Relaxed structures: Sr2Au2Al

One point defect at a time was put into Sr2Au2Al: Al-on-Au antisite; O interstitial. The perfect cell has 30 atoms. Its lattice was held, and the atoms relaxed.

A neutral Al-on-Au antisite in Sr2Au2Al (Fdd2), 30-atom cell, relaxed in r2SCAN:
30
Lattice="5.5392 -7.9104 0 5.5392 7.9104 0 5.5392 0 9.15" pbc="T T T"
Au 6.525 -1.978 0.043
Au 4.486 2.056 0.027
Sr 6.503 4.63 0.022
Al 5.626 0.135 1.364
Sr 9.288 -0.882 1.496
Sr 1.812 0.746 1.482
Au 3.844 -1.843 1.576
Au 7.604 1.878 1.698
Sr 6.459 -3.112 3.043
Al 10.127 1.983 2.99
Sr 4.653 3.164 3.05
Al 8.398 4.046 2.985
Au 6.558 5.853 3.058
Al 10.941 -0.148 4.44
Au 6.964 -5.966 4.496
Sr 3.637 -0.674 4.579
Sr 7.401 0.709 4.61
Au 9.198 -2.03 4.691
Al 8.232 -4.137 5.887
Au 10.133 -5.868 6.142
Sr 11.984 -3.15 6.077
Sr 10.081 3.265 6.112
Au 6.577 -2.066 6.171
Al 5.574 -0.024 7.451
Sr 12.922 0.803 7.621
Au 7.297 1.942 7.645
Au 9.333 6.015 7.643
Sr 9.249 -0.741 7.658
Al 8.273 4.003 8.953
Sr 10.199 -4.656 9.105

A neutral Al-on-Au antisite in Sr2Au2Al (Fdd2), 30-atom cell, relaxed in PBEsol:
30
Lattice="5.4072 -7.913 0 5.4072 7.913 0 5.4072 0 9.0648" pbc="T T T"
Au 6.382 -1.975 0.024
Au 4.422 2.036 0.024
Sr 6.342 4.658 0.018
Al 5.482 0.093 1.374
Au 3.722 -1.871 1.546
Sr 9.063 -0.865 1.487
Sr 1.787 0.742 1.458
Au 7.388 1.895 1.664
Sr 6.306 -3.108 3.009
Al 9.895 1.986 2.954
Sr 4.526 3.156 3.02
Al 8.175 4.04 2.966
Au 6.372 5.874 3.037
Au 6.873 -5.95 4.448
Al 10.706 -0.109 4.431
Sr 3.554 -0.701 4.532
Au 8.995 -2.025 4.62
Sr 7.215 0.711 4.564
Al 8.039 -4.09 5.868
Sr 11.702 -3.161 6.022
Au 9.875 -5.886 6.075
Au 6.385 -2.048 6.102
Sr 9.847 3.244 6.052
Al 5.425 -0.011 7.413
Sr 12.613 0.809 7.546
Sr 9.029 -0.753 7.57
Au 7.138 1.949 7.57
Au 9.094 5.995 7.572
Al 8.094 3.983 8.907
Sr 9.953 -4.659 9.012

A neutral O interstitial in Sr2Au2Al (Fdd2), 30-atom cell, relaxed in r2SCAN:
31
Lattice="5.5392 -7.9104 0 5.5392 7.9104 0 5.5392 0 9.15" pbc="T T T"
Al 5.597 -0.054 1.412
O 8.063 -4.59 1.645
Au 3.808 -1.911 1.572
Sr 9.244 -0.719 1.571
Sr 1.9 0.927 1.592
Au 7.282 1.947 1.589
Al 8.268 4 2.874
Sr 6.539 -3.333 3.011
Sr 4.534 3.226 2.991
Au 9.977 2.04 3.084
Au 6.504 5.912 3.085
Al 11.074 0.064 4.388
Au 9.326 -1.885 4.647
Sr 3.7 -0.848 4.593
Sr 7.317 0.731 4.564
Au 7.359 -6.07 4.812
Al 8.353 -3.928 5.983
Au 10.059 -5.929 6.115
Sr 11.982 -3.22 6.103
Au 6.568 -2.04 6.126
Sr 10.139 3.207 6.128
Al 5.451 -0.095 7.474
Sr 9.217 -0.701 7.641
Au 7.147 1.898 7.645
Sr 12.955 0.733 7.659
Au 9.223 5.9 7.829
Sr 10.108 -4.698 9.136
Au 12.05 -2.029 9.096
Au 10.343 1.995 9.057
Al 8.278 3.766 9.073
Sr 12.044 4.791 9.132

A neutral O interstitial in Sr2Au2Al (Fdd2), 30-atom cell, relaxed in PBEsol:
31
Lattice="5.4072 -7.913 0 5.4072 7.913 0 5.4072 0 9.0648" pbc="T T T"
Al 5.449 -0.042 1.41
Sr 9.027 -0.73 1.545
O 7.838 -4.596 1.649
Au 3.704 -1.929 1.551
Sr 1.853 0.931 1.57
Au 7.12 1.953 1.561
Al 8.081 3.988 2.875
Sr 6.364 -3.312 2.995
Sr 4.435 3.226 2.968
Au 6.358 5.925 3.039
Au 9.758 2.016 3.056
Al 10.811 0.041 4.375
Sr 3.61 -0.837 4.549
Sr 7.148 0.732 4.514
Au 9.084 -1.905 4.593
Au 7.182 -6.056 4.753
Al 8.144 -3.934 5.949
Sr 11.701 -3.208 6.04
Au 9.837 -5.931 6.057
Au 6.383 -2.032 6.074
Sr 9.89 3.194 6.064
Al 5.342 -0.073 7.435
Sr 8.997 -0.724 7.564
Sr 12.646 0.74 7.585
Au 7.025 1.917 7.551
Au 9.012 5.905 7.726
Au 11.757 -2.015 9.013
Au 10.063 1.98 8.967
Al 8.083 3.797 8.996
Sr 11.758 4.776 9.045
Sr 9.885 -4.711 9.054
